Relaxed surfaces of Nb2GeC (P63/mmc)

Miller indices refer to the conventional cell with roughly a = 3.2 Å, c = 12.7 Å. A slab's termination, or an adsorbate's site, needn't be the most stable one. Unless it was free, the lattice is the bulk crystal's, which may come from another functional.

A (0001) slab (2 C, 2 Ge and 4 Nb atoms), relaxed in RPBE with the first 3 atoms held:
8
Lattice="3.2626 0 0 -1.6313 2.8255 0 0 0 25.5162" pbc="T T F"
C 0 0 10.579
Nb 0 1.884 11.749
Ge 1.631 0.942 13.767
Ge 0 1.884 7.137
Nb 1.631 0.942 9.413
Nb 0 1.884 15.783
C 0 0 16.99
Nb 1.631 0.942 18.077

A (0001) slab with CO added as an adsorbate (7 C, 6 Ge, 12 Nb and 1 O atoms), relaxed in RPBE with the first 15 atoms held:
26
Lattice="0 5.651 0 -4.8939 2.8255 0 0 0 25.5162" pbc="T T F"
Ge -3.263 1.884 5.887
Ge 0 1.884 5.887
Ge -1.631 4.709 5.887
Nb -1.631 0.942 8.163
Nb -3.263 3.767 8.163
Nb 0 3.767 8.163
C 0 0 9.329
C -1.631 2.826 9.329
C -3.263 5.651 9.329
Nb -3.263 1.884 10.499
Nb 0 1.884 10.499
Nb -1.631 4.709 10.499
Ge -1.631 0.942 12.517
Ge -3.263 3.767 12.517
Ge 0 3.767 12.517
Nb -1.62 4.703 14.488
Nb -0.003 1.894 14.559
Nb -3.273 7.532 14.559
C -1.636 2.838 15.733
C -0.013 5.649 15.733
C -3.275 5.659 15.764
Nb -3.202 3.82 16.871
Nb -1.647 6.514 16.871
Nb -0.155 3.857 16.958
C -1.499 4.632 18.277
O -2.53 5.229 18.766

A (0001) slab with CO added as an adsorbate (7 C, 6 Ge, 12 Nb and 1 O atoms), relaxed in RPBE with the first 15 atoms held:
26
Lattice="0 5.651 0 -4.8939 2.8255 0 0 0 25.5162" pbc="T T F"
Ge -3.263 1.884 5.887
Ge 0 1.884 5.887
Ge -1.631 4.709 5.887
Nb -1.631 0.942 8.163
Nb -3.263 3.767 8.163
Nb 0 3.767 8.163
C 0 0 9.329
C -1.631 2.826 9.329
C -3.263 5.651 9.329
Nb -3.263 1.884 10.499
Nb 0 1.884 10.499
Nb -1.631 4.709 10.499
Ge -1.631 0.942 12.517
Ge -3.263 3.767 12.517
Ge 0 3.767 12.517
Nb -1.644 4.684 14.549
Nb -3.25 7.509 14.549
Nb 0 1.916 14.557
C 0 0.004 15.621
C -1.646 2.829 15.795
C -3.248 5.655 15.795
Nb -3.331 3.715 16.851
Nb 0 3.886 16.91
Nb -1.563 6.54 16.852
C -4.893 8.196 18.322
O -4.893 3.754 18.742

A (0001) slab with CO added as an adsorbate (7 C, 6 Ge, 12 Nb and 1 O atoms), relaxed in RPBE with the first 15 atoms held:
26
Lattice="0 5.651 0 -4.8939 2.8255 0 0 0 25.5162" pbc="T T F"
Ge -3.263 1.884 5.887
Ge 0 1.884 5.887
Ge -1.631 4.709 5.887
Nb -1.631 0.942 8.163
Nb -3.263 3.767 8.163
Nb 0 3.767 8.163
C 0 0 9.329
C -1.631 2.826 9.329
C -3.263 5.651 9.329
Nb -3.263 1.884 10.499
Nb 0 1.884 10.499
Nb -1.631 4.709 10.499
Ge -1.631 0.942 12.517
Ge -3.263 3.767 12.517
Ge 0 3.767 12.517
Nb -3.263 1.884 14.536
Nb 0 1.883 14.535
Nb -1.631 4.708 14.535
C -1.623 2.82 15.745
C -0.008 5.646 15.745
C -3.263 5.66 15.741
Nb -4.893 6.59 16.838
Nb -1.632 6.59 16.838
Nb -3.263 3.771 16.872
C -3.263 3.818 19.003
O -3.263 3.843 20.169
